Relaxed point defects in Be3H4Te5Zn4 (C2)

Each is one defect in a periodic cell, named by the atoms that it adds and removes. Nearby atoms may have rearranged, and its site needn't be the most stable one. Unless it was free, the lattice is the bulk crystal's, which may come from another functional.

Sb in place of one Te atom (Be24H32SbTe39Zn32, charge +1, atomic moments summing to 1.3 μB), relaxed in r2SCAN+rVV10:
128
Lattice="0 -11.9559 0 11.8879 -5.978 0.0092 -0.0936 0 17.7767" pbc="T T T"
Be 5.943 -12.009 0.004
Be 2.971 -9.022 0.002
Be 11.886 -6.029 0.008
H 1.183 -11.195 0.149
H 10.097 -8.203 0.148
H 1.184 -5.224 0.143
H 7.125 -5.216 0.149
H 4.157 -2.23 0.146
H 10.097 -14.187 0.155
H 7.127 -11.194 0.15
H 4.157 -8.21 0.151
H 8.681 -15.767 1.193
H 5.714 -12.78 1.19
H 11.657 -12.781 1.195
H 2.742 -9.79 1.19
H 8.688 -9.787 1.19
H 5.714 -6.799 1.189
H 11.656 -6.8 1.193
H 2.741 -3.813 1.185
Be 4.64 -13.712 1.401
Be 10.582 -13.712 1.41
Be 1.666 -10.72 1.404
Be 7.614 -10.717 1.403
Be 4.643 -7.733 1.404
Be 10.581 -7.731 1.404
Be 1.669 -4.746 1.397
Be 7.607 -4.742 1.405
Te 11.826 -15.453 2.673
Te 2.914 -12.469 2.662
Te 8.853 -12.46 2.666
Te 5.889 -9.475 2.669
Te 11.825 -9.479 2.658
Te 2.916 -6.486 2.665
Te 8.854 -6.484 2.667
Te 5.879 -3.499 2.669
Zn 10.34 -16.963 4.23
Zn 7.363 -13.959 4.219
Zn 4.403 -10.99 4.214
Zn 10.337 -10.977 4.221
Zn 1.425 -7.984 4.218
Zn 7.366 -7.984 4.23
Zn 4.397 -5.008 4.232
Zn 1.43 -2.028 4.209
Te 8.865 -15.437 5.776
Te 5.907 -12.447 5.792
Te 11.85 -12.44 5.776
Te 2.949 -9.457 5.761
Te 8.882 -9.453 5.787
Te 5.904 -6.473 5.796
Te 11.856 -6.479 5.774
Te 2.927 -3.489 5.79
Zn 10.388 -13.968 7.299
Zn 4.394 -13.926 7.326
Zn 7.401 -10.954 7.327
Zn 1.416 -10.913 7.29
Zn 4.413 -7.974 7.332
Zn 10.366 -7.955 7.333
Zn 1.429 -4.977 7.335
Zn 7.379 -4.963 7.334
Te 8.887 -12.476 8.887
Te 2.911 -12.413 8.884
Sb -0.045 -9.459 8.861
Te 5.933 -9.442 8.895
Te 2.876 -6.525 8.893
Te 8.913 -6.415 8.894
Te -0.044 -3.474 8.893
Te 5.861 -3.492 8.893
Zn 7.365 -13.944 10.434
Zn 10.355 -10.955 10.439
Zn 4.423 -10.94 10.434
Zn 4.371 -4.991 10.449
Zn 1.442 -1.969 10.435
Zn 10.378 -16.875 10.517
Zn 1.393 -8.011 10.513
Zn 7.41 -7.935 10.453
Te 8.84 -15.414 12.022
Te 5.886 -12.449 11.996
Te 11.822 -12.441 12.024
Te 2.936 -9.474 12.019
Te 8.869 -9.459 11.999
Te 5.886 -6.467 11.994
Te 2.905 -3.479 12
Te -0.052 -0.497 12.01
Zn 7.402 -10.988 13.55
Zn 4.425 -13.965 13.553
Zn 10.366 -13.963 13.573
Zn 1.457 -10.989 13.561
Zn 4.431 -7.983 13.564
Zn 10.368 -8.003 13.568
Zn 1.455 -5.001 13.561
Zn 7.395 -5.01 13.562
Te 2.943 -12.464 15.122
Te 8.88 -12.461 15.128
Te -0.03 -9.477 15.114
Te 5.919 -9.478 15.116
Te 2.94 -6.484 15.12
Te 8.885 -6.486 15.122
Te -0.028 -3.499 15.125
Te 5.911 -3.497 15.117
Be 10.128 -16.694 16.382
Be 7.153 -13.707 16.38
Be 4.185 -10.718 16.377
Be 10.124 -10.718 16.386
Be 1.209 -7.731 16.376
Be 7.154 -7.73 16.379
Be 4.182 -4.736 16.377
Be 1.212 -1.749 16.379
H 9.048 -15.766 16.59
H 6.074 -12.777 16.59
H 3.106 -9.788 16.587
H 9.046 -9.787 16.591
H 0.13 -6.801 16.583
H 6.075 -6.799 16.588
H 3.102 -3.808 16.585
H 0.136 -0.814 16.583
H 10.607 -17.169 17.64
H 7.634 -14.183 17.636
H 4.666 -11.19 17.635
H 10.604 -11.198 17.641
H 1.694 -8.203 17.633
H 7.634 -8.203 17.637
H 4.664 -5.212 17.633
H 1.693 -2.221 17.637
Be 8.819 -15 17.782
Be 11.791 -12.013 17.784
Be 8.82 -9.019 17.78
Be 5.848 -6.03 17.778
Be 2.877 -3.041 17.777

Sb in place of one Te atom (Be24H32SbTe39Zn32, atomic moments summing to 0.6 μB), relaxed in r2SCAN+rVV10:
128
Lattice="0 -11.9559 0 11.8879 -5.978 0.0092 -0.0936 0 17.7767" pbc="T T T"
H 1.182 -11.192 0.147
H 7.127 -11.196 0.148
H 4.155 -8.207 0.147
H 10.096 -8.202 0.145
H 1.184 -5.225 0.14
H 7.124 -5.216 0.147
H 4.155 -2.229 0.144
H 10.099 -14.188 0.153
H 8.68 -15.766 1.186
H 5.712 -12.779 1.182
H 11.656 -12.781 1.189
H 2.739 -9.787 1.183
H 8.688 -9.79 1.185
H 5.711 -6.798 1.185
H 11.653 -6.796 1.188
H 2.737 -3.81 1.179
Be 4.639 -13.711 1.399
Be 10.583 -13.713 1.408
Be 1.665 -10.718 1.403
Be 7.612 -10.718 1.402
Be 4.64 -7.732 1.402
Be 10.581 -7.73 1.4
Be 1.666 -4.746 1.394
Be 7.607 -4.742 1.403
Te 11.826 -15.451 2.672
Te 2.912 -12.465 2.66
Te 8.855 -12.461 2.665
Te 5.885 -9.476 2.665
Te 11.825 -9.475 2.656
Te 2.915 -6.483 2.66
Te 8.855 -6.483 2.661
Te 5.881 -3.496 2.666
Zn 10.341 -16.964 4.233
Zn 7.366 -13.962 4.23
Zn 4.399 -10.989 4.227
Zn 10.339 -10.978 4.228
Zn 1.427 -7.984 4.224
Zn 7.369 -7.985 4.23
Zn 4.398 -5.006 4.234
Zn 1.426 -2.02 4.218
Te 8.875 -15.436 5.779
Te 5.906 -12.448 5.795
Te 2.938 -9.46 5.769
Te 8.875 -9.46 5.788
Te -0.029 -6.455 5.765
Te 5.909 -6.471 5.788
Te 11.841 -6.489 5.774
Te 2.932 -3.475 5.786
Zn 10.437 -13.991 7.308
Zn 4.391 -13.917 7.342
Zn 7.407 -10.967 7.343
Zn 1.373 -10.903 7.3
Zn 4.407 -7.961 7.334
Zn 10.338 -7.947 7.35
Zn 1.451 -4.979 7.341
Zn 7.389 -4.969 7.34
Te 8.92 -12.48 8.885
Te 2.881 -12.416 8.886
Sb -0.038 -9.46 8.929
Te 5.895 -9.482 8.886
Te 2.946 -6.462 8.901
Te 8.844 -6.475 8.915
Te -0.045 -3.476 8.883
Te 5.895 -3.455 8.889
Zn 10.391 -16.902 10.421
Zn 7.403 -13.934 10.44
Zn 10.367 -10.954 10.448
Zn 4.382 -10.945 10.444
Zn 1.402 -7.973 10.413
Zn 7.364 -7.979 10.442
Zn 4.424 -4.963 10.435
Zn 1.425 -1.978 10.448
Te 8.861 -15.441 12.01
Te 5.885 -12.448 11.987
Te 8.858 -9.471 11.999
Te 2.918 -9.444 12.008
Te -0.044 -6.459 12.008
Te 5.886 -6.475 12
Te 11.819 -6.483 12.023
Te 2.926 -3.475 11.993
Zn 4.429 -13.965 13.549
Zn 10.373 -13.963 13.549
Zn 1.458 -10.986 13.539
Zn 7.398 -10.991 13.546
Zn 1.461 -5.001 13.545
Zn 7.4 -5.011 13.547
Zn 4.426 -7.99 13.555
Zn 10.369 -8.01 13.559
Te 2.943 -12.462 15.116
Te 8.886 -12.465 15.12
Te -0.029 -9.478 15.109
Te 5.922 -9.478 15.115
Te 2.943 -6.481 15.12
Te 8.885 -6.492 15.122
Te -0.023 -3.503 15.122
Te 5.914 -3.5 15.115
Be 10.128 -16.696 16.373
Be 7.156 -13.71 16.372
Be 4.187 -10.717 16.369
Be 10.13 -10.721 16.378
Be 1.211 -7.732 16.367
Be 7.156 -7.731 16.377
Be 4.184 -4.737 16.374
Be 1.212 -1.749 16.372
H 9.049 -15.766 16.588
H 6.08 -12.776 16.584
H 3.108 -9.788 16.584
H 9.05 -9.79 16.589
H 0.13 -6.804 16.581
H 6.076 -6.802 16.589
H 3.104 -3.808 16.584
H 0.137 -0.814 16.582
H 10.609 -17.164 17.634
H 7.637 -14.178 17.632
H 4.665 -11.192 17.629
H 10.605 -11.199 17.637
H 1.692 -8.204 17.626
H 7.634 -8.204 17.636
H 4.665 -5.21 17.633
H 1.695 -2.216 17.631
Be 8.82 -14.998 17.776
Be 5.85 -12.009 17.773
Be 11.791 -12.013 17.778
Be 2.877 -9.019 17.772
Be 8.821 -9.019 17.776
Be 5.847 -6.03 17.775
Be 11.792 -6.026 17.78
Be 2.876 -3.039 17.772

Sb in place of one Te atom (Be24H32SbTe39Zn32, charge +3, atomic moments summing to 1.3 μB), relaxed in r2SCAN+rVV10:
128
Lattice="0 -11.9559 0 11.8879 -5.978 0.0092 -0.0936 0 17.7767" pbc="T T T"
Be 8.912 -15.002 0.006
Be 5.942 -12.012 0.005
Be 11.884 -12.013 0.009
Be 2.971 -9.024 0.002
Be 11.886 -6.037 0.009
H 1.183 -11.2 0.149
H 1.181 -5.22 0.15
H 10.096 -14.186 0.154
H 7.126 -11.197 0.157
H 4.159 -8.214 0.153
H 10.1 -8.208 0.155
H 7.127 -5.217 0.152
H 4.157 -2.232 0.153
H 8.682 -15.766 1.199
H 5.714 -12.78 1.196
H 11.656 -12.781 1.198
H 2.742 -9.792 1.191
H 8.683 -9.785 1.197
H 5.714 -6.801 1.189
H 11.66 -6.806 1.2
H 2.745 -3.818 1.188
Be 4.643 -13.714 1.406
Be 10.584 -13.714 1.407
Be 1.665 -10.72 1.402
Be 7.612 -10.718 1.409
Be 4.643 -7.734 1.405
Be 10.583 -7.734 1.41
Be 1.668 -4.745 1.402
Be 7.611 -4.744 1.407
Te 11.827 -15.453 2.679
Te 2.915 -12.462 2.672
Te 8.858 -12.464 2.675
Te 5.886 -9.472 2.681
Te 11.829 -9.477 2.68
Te 2.919 -6.484 2.671
Te 8.856 -6.486 2.677
Te 5.885 -3.503 2.681
Zn 10.342 -16.962 4.221
Zn 7.366 -13.959 4.214
Zn 4.399 -10.985 4.215
Zn 10.338 -10.982 4.219
Zn 1.426 -7.986 4.208
Zn 7.368 -7.985 4.225
Zn 4.395 -5.005 4.227
Zn 1.437 -2.021 4.208
Te 8.873 -15.443 5.796
Te 5.91 -12.443 5.797
Te 8.891 -9.456 5.791
Te 2.942 -9.442 5.794
Te -0.031 -6.475 5.789
Te 5.907 -6.47 5.796
Te 11.848 -6.467 5.798
Te 2.922 -3.484 5.797
Zn 4.398 -13.929 7.303
Zn 10.367 -13.948 7.31
Zn 1.443 -10.943 7.299
Zn 7.402 -10.946 7.311
Zn 4.435 -7.969 7.333
Zn 10.364 -7.961 7.332
Zn 1.432 -4.974 7.332
Zn 7.37 -4.964 7.33
Te 8.88 -12.471 8.899
Te 2.916 -12.426 8.894
Sb -0.047 -9.462 8.878
Te 5.938 -9.45 8.901
Te 2.905 -6.504 8.891
Te 8.895 -6.433 8.89
Te -0.044 -3.478 8.895
Te 5.859 -3.48 8.89
Zn 7.353 -13.946 10.432
Zn 4.426 -10.943 10.428
Zn 10.355 -10.949 10.436
Zn 1.435 -1.979 10.433
Zn 10.361 -16.92 10.495
Zn 1.426 -7.969 10.486
Zn 7.404 -7.942 10.457
Zn 4.384 -4.971 10.455
Te 8.851 -15.42 12.001
Te 5.888 -12.446 11.993
Te 11.818 -12.45 12.009
Te 2.925 -9.476 11.996
Te 8.871 -9.459 11.997
Te 5.885 -6.467 11.99
Te 2.904 -3.477 11.999
Te -0.043 -0.495 12.002
Zn 4.423 -13.958 13.551
Zn 10.362 -13.966 13.574
Zn 1.452 -10.981 13.567
Zn 7.401 -10.986 13.553
Zn 4.423 -7.977 13.561
Zn 10.36 -7.995 13.567
Zn 1.454 -4.996 13.558
Zn 7.394 -5.011 13.563
Te 2.939 -12.462 15.115
Te 8.88 -12.46 15.121
Te -0.036 -9.473 15.111
Te 5.912 -9.476 15.101
Te 2.932 -6.483 15.111
Te 8.884 -6.482 15.115
Te -0.035 -3.494 15.108
Te 5.91 -3.49 15.101
Be 10.125 -16.695 16.386
Be 7.15 -13.706 16.38
Be 4.182 -10.716 16.377
Be 10.122 -10.715 16.384
Be 1.205 -7.731 16.379
Be 7.149 -7.729 16.375
Be 4.181 -4.735 16.371
Be 1.21 -1.751 16.378
H 9.045 -15.768 16.589
H 6.074 -12.774 16.586
H 3.106 -9.784 16.581
H 9.043 -9.787 16.588
H 0.131 -6.796 16.58
H 6.076 -6.795 16.58
H 3.106 -3.803 16.577
H 0.132 -0.821 16.581
H 10.605 -17.179 17.639
H 7.631 -14.188 17.633
H 4.665 -11.191 17.632
H 10.605 -11.195 17.638
H 1.694 -8.204 17.632
H 7.635 -8.202 17.63
H 4.664 -5.214 17.626
H 1.691 -2.229 17.633
Be 8.82 -9.02 17.781
Be 5.85 -6.032 17.776
Be 2.878 -3.045 17.777

Sb in place of one Te atom (Be24H32SbTe39Zn32, charge +2, atomic moments summing to 0.6 μB), relaxed in r2SCAN+rVV10:
128
Lattice="0 -11.9559 0 11.8879 -5.978 0.0092 -0.0936 0 17.7767" pbc="T T T"
Be 8.913 -15.001 0.006
Be 5.945 -12.01 0.006
Be 11.886 -12.014 0.008
Be 2.973 -9.023 0.003
Be 2.972 -3.043 0.002
Be 0 -0.053 0
H 1.184 -11.194 0.148
H 7.128 -11.194 0.15
H 4.159 -8.21 0.149
H 10.098 -8.202 0.147
H 1.184 -5.222 0.142
H 7.125 -5.214 0.147
H 4.158 -2.23 0.145
H 10.097 -14.185 0.153
H 8.684 -15.767 1.195
H 5.717 -12.78 1.193
H 11.659 -12.781 1.197
H 2.744 -9.79 1.192
H 8.69 -9.786 1.194
H 5.716 -6.799 1.191
H 11.659 -6.801 1.196
H 2.745 -3.814 1.188
Be 4.643 -13.712 1.399
Be 10.584 -13.713 1.407
Be 1.668 -10.719 1.402
Be 7.615 -10.716 1.402
Be 4.645 -7.733 1.402
Be 10.582 -7.731 1.402
Be 1.671 -4.747 1.394
Be 7.609 -4.743 1.403
Te 11.827 -15.454 2.674
Te 2.915 -12.469 2.663
Te 8.853 -12.462 2.667
Te 5.891 -9.473 2.671
Te 11.826 -9.482 2.655
Te 2.919 -6.486 2.665
Te 8.854 -6.487 2.667
Te 5.878 -3.505 2.669
Zn 10.337 -16.962 4.217
Zn 7.361 -13.963 4.203
Zn 4.407 -10.989 4.2
Zn 10.337 -10.976 4.206
Zn 1.429 -7.985 4.206
Zn 7.369 -7.984 4.226
Zn 4.396 -5.008 4.227
Zn 1.431 -2.033 4.193
Te 8.865 -15.438 5.785
Te 5.91 -12.45 5.794
Te 11.852 -12.444 5.782
Te 2.951 -9.46 5.769
Te 8.89 -9.457 5.79
Te 5.905 -6.474 5.801
Te 11.852 -6.481 5.774
Te 2.923 -3.487 5.795
Zn 10.389 -13.967 7.289
Zn 4.387 -13.92 7.312
Zn 7.415 -10.963 7.314
Zn 1.405 -10.911 7.274
Zn 4.421 -7.979 7.33
Zn 10.362 -7.951 7.332
Zn 1.431 -4.978 7.333
Zn 7.372 -4.96 7.333
Te 8.898 -12.49 8.9
Te 2.899 -12.403 8.89
Sb -0.042 -9.459 8.882
Te 5.945 -9.454 8.896
Te 2.886 -6.525 8.896
Te 8.905 -6.415 8.899
Te -0.045 -3.475 8.895
Te 5.851 -3.481 8.896
Zn 7.361 -13.948 10.434
Zn 10.361 -10.956 10.44
Zn 4.422 -10.936 10.431
Zn 4.371 -4.988 10.449
Zn 1.435 -1.97 10.436
Zn 10.374 -16.878 10.514
Zn 1.396 -8.001 10.51
Zn 7.409 -7.938 10.452
Te 8.839 -15.414 12.024
Te 5.887 -12.446 11.993
Te 2.934 -9.474 12.02
Te 8.87 -9.462 11.999
Te -0.064 -6.462 12.023
Te 5.886 -6.466 11.995
Te 2.904 -3.476 12
Te -0.055 -0.496 12.014
Zn 4.424 -13.96 13.552
Zn 10.362 -13.96 13.581
Zn 1.453 -10.986 13.569
Zn 7.4 -10.985 13.553
Zn 4.427 -7.977 13.568
Zn 10.362 -8.001 13.575
Zn 1.454 -4.993 13.569
Zn 7.391 -5.009 13.569
Te 2.942 -12.463 15.12
Te 8.876 -12.458 15.127
Te -0.035 -9.474 15.115
Te 5.916 -9.475 15.111
Te 2.937 -6.48 15.12
Te 8.88 -6.485 15.122
Te -0.033 -3.494 15.125
Te 5.905 -3.49 15.112
Be 10.126 -16.696 16.385
Be 7.151 -13.707 16.382
Be 4.186 -10.718 16.379
Be 10.123 -10.717 16.389
Be 1.209 -7.731 16.379
Be 7.152 -7.731 16.381
Be 4.183 -4.735 16.379
Be 1.212 -1.75 16.383
H 9.048 -15.766 16.589
H 6.074 -12.777 16.59
H 3.107 -9.789 16.585
H 9.046 -9.787 16.591
H 0.13 -6.801 16.582
H 6.075 -6.8 16.587
H 3.102 -3.808 16.584
H 0.137 -0.815 16.582
H 10.606 -17.174 17.64
H 7.633 -14.187 17.636
H 4.667 -11.193 17.635
H 10.604 -11.2 17.641
H 1.694 -8.206 17.633
H 7.634 -8.205 17.637
H 4.664 -5.214 17.633
H 1.693 -2.224 17.638
Be 8.822 -9.019 17.782
Be 5.849 -6.031 17.779
